Relaxed structures: Cu6Sn5 with Zn on 4 of 12 Cu sites

The cell and atoms relaxed within their starting symmetry. The learned potential PET-MAD chose the sites of any additives.

The crystal (Cu8Sn10Zn4), relaxed in r2SCAN:
22
Lattice="6.6757 -0.0806 -0.0309 2.5478 6.1389 -0.04 1.2142 0.7824 9.9947" pbc="T T T"
Cu 0.044 0.015 0.007
Sn 4.923 4.676 0.159
Zn 1.933 1.333 1.062
Sn 8.168 4.009 1.348
Cu 3.831 2.777 2.001
Sn 6.098 1.291 2.402
Cu 3.654 5.379 2.469
Zn 5.859 4.051 2.887
Sn 3.15 0.675 3.624
Cu 7.918 5.245 3.845
Sn 3.414 3.699 4.608
Zn 3.152 6.518 4.976
Sn 7.002 3.135 5.288
Cu 2.514 1.576 6.12
Sn 7.298 6.141 6.39
Zn 4.571 2.787 7.006
Cu 6.814 1.474 7.402
Sn 4.267 5.531 7.597
Cu 6.565 4.052 7.897
Sn 2.241 2.948 8.518
Cu 8.517 5.542 8.866
Sn 5.599 2.087 9.723
